Relaxed structures: P63/mmc BN(0001) on P63mc AlN(10-10)

12 cells of BN(0001) on 4 of AlN(10-10), with [11-20] along [0001]; the film is strained by −0.7% and −4.6% in the plane and −1.6% along its normal. The learned potential PET-MAD placed the film on the substrate, for up to three pairs of terminations. DFT then relaxed up to 6 Å on each side of the interface, with the rest of the substrate held and the rest of the film rigid, and the same atoms of each slab alone.

The interface (56 Al, 72 B and 128 N atoms), relaxed in r2SCAN+rVV10:
256
Lattice="0 4.9718 0 -12.4063 0 0 0 0 50.4" pbc="T T F"
N -9.306 3.088 6.914
N -6.205 3.088 6.914
N -3.103 3.088 6.914
N -0.002 3.088 6.914
Al -9.308 4.838 7.111
Al -6.206 4.838 7.111
Al -3.104 4.838 7.111
Al -0.003 4.838 7.111
N -10.858 0.605 7.743
N -7.757 0.605 7.743
N -4.655 0.605 7.743
N -1.553 0.605 7.743
Al -10.856 2.504 7.68
Al -7.755 2.504 7.68
Al -4.653 2.504 7.68
Al -1.552 2.504 7.68
N -10.857 3.065 9.554
N -7.755 3.065 9.554
N -4.654 3.065 9.554
N -1.552 3.065 9.554
Al -10.857 4.949 9.59
Al -7.755 4.949 9.59
Al -4.654 4.949 9.59
Al -1.552 4.949 9.59
N -9.306 0.586 10.44
N -6.205 0.586 10.44
N -3.103 0.586 10.44
N -0.002 0.586 10.44
Al -9.306 2.49 10.436
Al -6.204 2.49 10.436
Al -3.103 2.49 10.436
Al -0.001 2.49 10.436
N -9.305 3.066 12.234
N -6.203 3.066 12.234
N -3.102 3.066 12.234
N 0 3.066 12.234
Al -9.305 4.963 12.234
Al -6.203 4.963 12.234
Al -3.102 4.963 12.234
Al 0 4.963 12.234
N -10.856 0.58 13.13
N -7.754 0.58 13.13
N -4.652 0.58 13.13
N -1.551 0.58 13.13
Al -10.856 2.478 13.13
Al -7.754 2.478 13.13
Al -4.652 2.478 13.13
Al -1.551 2.478 13.13
N -10.856 3.066 14.92
N -7.754 3.066 14.92
N -4.652 3.066 14.92
N -1.551 3.066 14.92
Al -10.856 4.963 14.92
Al -7.754 4.963 14.92
Al -4.652 4.963 14.92
Al -1.551 4.963 14.92
N -9.305 0.58 15.816
N -6.203 0.58 15.816
N -3.102 0.58 15.816
N 0 0.58 15.816
Al -9.305 2.478 15.816
Al -6.203 2.478 15.816
Al -3.102 2.478 15.816
Al 0 2.478 15.816
N -9.305 3.066 17.607
N -6.203 3.066 17.607
N -3.102 3.066 17.607
N 0 3.066 17.607
Al -9.305 4.963 17.607
Al -6.203 4.963 17.607
Al -3.102 4.963 17.607
Al 0 4.963 17.607
N -10.856 0.58 18.502
N -7.754 0.58 18.502
N -4.652 0.58 18.502
N -1.551 0.58 18.502
Al -10.856 2.478 18.502
Al -7.754 2.478 18.502
Al -4.652 2.478 18.502
Al -1.551 2.478 18.502
Al -7.753 0.002 20.308
Al -4.649 0.004 20.305
Al -1.548 0.006 20.308
N -10.861 3.067 20.291
N -7.761 3.067 20.303
N -4.65 3.071 20.304
N -1.551 3.074 20.297
Al -10.853 4.964 20.291
N -12.383 0.584 21.184
N -9.318 0.574 21.195
N -6.201 0.58 21.187
N -3.101 0.587 21.183
Al -9.321 2.463 21.16
Al -6.203 2.467 21.161
Al -3.092 2.474 21.18
Al -0.008 2.472 21.168
Al -3.091 0.043 23.049
Al -0.009 0.012 23.007
N -9.338 3.067 22.987
N -6.213 3.095 23.005
N -3.103 3.111 23.015
N -0.006 3.093 22.975
Al -9.271 4.96 23.026
Al -6.188 0.024 23.06
Al -7.772 2.355 23.642
Al -4.654 2.37 23.649
Al -10.901 2.394 23.738
N -7.748 0.599 23.803
N -4.644 0.615 23.842
N -1.527 0.644 23.765
Al -1.554 2.431 23.771
N -10.818 0.566 23.897
B -10.928 0.502 25.531
N -11.7 1.786 25.86
N -11.708 4.243 25.915
B -11.012 3.023 26.077
N -1.436 2.989 26.128
B -0.679 1.729 26.19
N -9.585 2.996 26.234
B -0.684 4.262 26.173
N -9.605 0.511 26.261
B -8.95 1.728 26.548
B -8.944 4.266 26.532
N -1.32 0.51 26.579
B -2.752 2.996 26.757
B -2.707 0.511 26.875
N -3.4 1.757 27.039
N -3.398 4.237 27.041
N -7.616 1.752 27.079
N -7.618 4.242 27.078
B -6.921 0.509 27.233
B -6.93 2.999 27.23
B -4.803 1.753 27.328
B -4.802 4.246 27.325
N -5.505 3 27.392
N -5.504 0.513 27.451
N -11.784 0.503 29.325
N -11.786 2.988 29.291
B -0.075 1.744 29.439
B -0.075 4.233 29.437
B -10.377 0.501 29.524
B -10.378 2.987 29.523
N -9.692 1.745 29.696
N -9.692 4.229 29.697
N -1.452 1.746 29.8
N -1.452 4.231 29.799
B -2.117 0.503 30.04
B -2.118 2.989 30.039
B -8.351 1.743 30.172
B -8.352 4.229 30.172
N -7.686 0.5 30.412
N -7.685 2.986 30.41
N -3.469 0.502 30.483
N -3.469 2.988 30.483
B -4.166 1.745 30.604
B -4.166 4.231 30.604
B -6.284 0.501 30.66
N -5.582 1.744 30.74
B -6.284 2.987 30.662
N -5.581 4.23 30.74
B -11.643 0.501 33.724
N -10.249 0.501 33.724
B -7.507 0.501 33.724
N -6.113 0.501 33.724
B -3.372 0.501 33.724
N -1.978 0.501 33.724
N -12.317 1.744 33.724
B -9.575 1.744 33.724
N -8.181 1.744 33.724
B -5.44 1.744 33.724
N -4.046 1.744 33.724
B -1.304 1.744 33.724
B -11.643 2.987 33.724
N -10.249 2.987 33.724
B -7.507 2.987 33.724
N -6.113 2.987 33.724
B -3.372 2.987 33.724
N -1.978 2.987 33.724
N -12.317 4.23 33.724
B -9.575 4.23 33.724
N -8.181 4.23 33.724
B -5.44 4.23 33.724
N -4.046 4.23 33.724
B -1.304 4.23 33.724
N -11.646 0.5 36.908
B -10.252 0.5 36.909
N -7.511 0.5 36.908
B -6.117 0.5 36.909
N -3.375 0.5 36.908
B -1.981 0.5 36.909
B -12.32 1.743 36.909
N -9.578 1.743 36.908
B -8.184 1.743 36.909
N -5.443 1.743 36.908
B -4.049 1.743 36.909
N -1.308 1.743 36.908
N -11.646 2.986 36.908
B -10.252 2.986 36.909
N -7.511 2.986 36.908
B -6.117 2.986 36.909
N -3.375 2.986 36.908
B -1.981 2.986 36.909
B -12.32 4.229 36.909
N -9.578 4.229 36.908
B -8.184 4.229 36.909
N -5.443 4.229 36.908
B -4.049 4.229 36.909
N -1.308 4.229 36.908
B -11.62 0.5 40.184
N -10.226 0.5 40.184
B -7.484 0.5 40.184
N -6.091 0.5 40.184
B -3.349 0.5 40.184
N -1.955 0.5 40.184
N -12.294 1.743 40.184
B -9.552 1.743 40.184
N -8.158 1.743 40.184
B -5.417 1.743 40.184
N -4.023 1.743 40.184
B -1.281 1.743 40.184
B -11.62 2.986 40.184
N -10.226 2.986 40.184
B -7.484 2.986 40.184
N -6.091 2.986 40.184
B -3.349 2.986 40.184
N -1.955 2.986 40.184
N -12.294 4.229 40.184
B -9.552 4.229 40.184
N -8.158 4.229 40.184
B -5.417 4.229 40.184
N -4.023 4.229 40.184
B -1.281 4.229 40.184
N -11.656 0.481 43.467
B -10.263 0.481 43.471
N -7.521 0.481 43.467
B -6.127 0.481 43.471
N -3.385 0.481 43.467
B -1.992 0.481 43.471
B -12.33 1.724 43.471
N -9.589 1.724 43.467
B -8.195 1.724 43.471
N -5.453 1.724 43.467
B -4.059 1.724 43.471
N -1.318 1.724 43.467
N -11.656 2.967 43.467
B -10.263 2.967 43.471
N -7.521 2.967 43.467
B -6.127 2.967 43.471
N -3.385 2.967 43.467
B -1.992 2.967 43.471
B -12.33 4.21 43.471
N -9.589 4.21 43.467
B -8.195 4.21 43.471
N -5.453 4.21 43.467
B -4.059 4.21 43.471
N -1.318 4.21 43.467

The strained slab of P63/mmc BN(0001) alone (72 B and 72 N atoms), relaxed in r2SCAN+rVV10:
144
Lattice="0 4.9718 0 -12.4063 0 0 0 0 30.72" pbc="T T F"
N -6.85 0.494 6.53
N -6.85 2.98 6.53
B -8.277 0.494 6.612
B -8.277 2.98 6.612
N -8.984 1.737 6.718
B -6.158 1.737 6.705
N -8.984 4.223 6.718
B -6.158 4.223 6.705
N -4.793 1.737 7.13
N -4.793 4.223 7.13
B -10.334 1.737 7.186
B -10.334 4.223 7.186
N -11.002 0.494 7.439
B -4.135 0.494 7.405
N -11.002 2.98 7.439
B -4.135 2.98 7.405
B -12.365 0.494 7.866
N -2.79 0.494 7.893
B -12.365 2.98 7.866
N -2.79 2.979 7.893
B -2.083 1.737 7.991
N -0.653 1.737 8.036
B -2.083 4.223 7.991
N -0.653 4.223 8.036
N -7.492 0.495 10.019
N -7.492 2.981 10.019
B -8.199 1.738 10.088
B -8.2 4.224 10.088
B -6.101 0.495 10.338
N -9.6 1.738 10.346
B -6.102 2.981 10.338
N -9.6 4.224 10.346
B -10.266 0.495 10.591
N -5.427 1.738 10.551
B -10.266 2.981 10.591
N -5.427 4.224 10.551
B -4.089 1.738 11.042
B -4.09 4.223 11.042
N -11.608 0.495 11.067
N -11.608 2.981 11.067
B -12.299 1.738 11.226
B -12.299 4.224 11.226
N -3.421 0.494 11.273
N -3.421 2.981 11.273
B -2.006 0.494 11.432
B -2.006 2.981 11.432
N -1.298 1.738 11.454
N -1.298 4.223 11.454
B -11.735 0.504 14.427
N -10.341 0.503 14.427
B -7.6 0.504 14.427
N -6.206 0.503 14.427
B -3.464 0.504 14.427
N -2.071 0.503 14.427
B -9.668 1.746 14.427
N -8.274 1.746 14.427
B -5.532 1.746 14.427
N -4.138 1.746 14.427
B -1.397 1.746 14.427
N -0.003 1.746 14.427
B -11.735 2.99 14.427
N -10.341 2.989 14.427
B -7.6 2.99 14.427
N -6.206 2.989 14.427
B -3.464 2.99 14.427
N -2.071 2.989 14.427
B -9.668 4.232 14.427
N -8.274 4.232 14.427
B -5.532 4.232 14.427
N -4.138 4.232 14.427
B -1.397 4.232 14.427
N -0.003 4.232 14.427
N -11.739 0.502 17.611
B -10.345 0.503 17.612
N -7.603 0.502 17.611
B -6.209 0.503 17.612
N -3.468 0.502 17.611
B -2.074 0.503 17.612
N -9.671 1.746 17.611
B -8.277 1.746 17.612
N -5.535 1.746 17.611
B -4.142 1.746 17.612
N -1.4 1.746 17.611
B -0.006 1.746 17.612
N -11.739 2.988 17.611
B -10.345 2.989 17.612
N -7.603 2.988 17.611
B -6.209 2.989 17.612
N -3.468 2.988 17.611
B -2.074 2.989 17.612
N -9.671 4.231 17.611
B -8.277 4.232 17.612
N -5.535 4.231 17.611
B -4.142 4.232 17.612
N -1.4 4.231 17.611
B -0.006 4.232 17.612
B -11.712 0.502 20.887
N -10.319 0.502 20.887
B -7.577 0.502 20.887
N -6.183 0.502 20.887
B -3.442 0.502 20.887
N -2.048 0.502 20.887
N -12.387 1.745 20.887
B -9.645 1.745 20.887
N -8.251 1.745 20.887
B -5.509 1.745 20.887
N -4.116 1.745 20.887
B -1.374 1.745 20.887
B -11.712 2.988 20.887
N -10.319 2.988 20.887
B -7.577 2.988 20.887
N -6.183 2.988 20.887
B -3.442 2.988 20.887
N -2.048 2.988 20.887
N -12.387 4.231 20.887
B -9.645 4.231 20.887
N -8.251 4.231 20.887
B -5.509 4.231 20.887
N -4.116 4.231 20.887
B -1.374 4.231 20.887
N -11.749 0.483 24.17
B -10.355 0.483 24.174
N -7.614 0.483 24.17
B -6.22 0.483 24.174
N -3.478 0.483 24.17
B -2.084 0.483 24.174
N -9.681 1.726 24.17
B -8.287 1.726 24.174
N -5.546 1.726 24.17
B -4.152 1.726 24.174
N -1.41 1.726 24.17
B -0.017 1.726 24.174
N -11.749 2.969 24.17
B -10.355 2.969 24.174
N -7.614 2.969 24.17
B -6.22 2.969 24.174
N -3.478 2.969 24.17
B -2.084 2.969 24.174
N -9.681 4.212 24.17
B -8.287 4.212 24.174
N -5.546 4.212 24.17
B -4.152 4.212 24.174
N -1.41 4.212 24.17
B -0.017 4.212 24.174
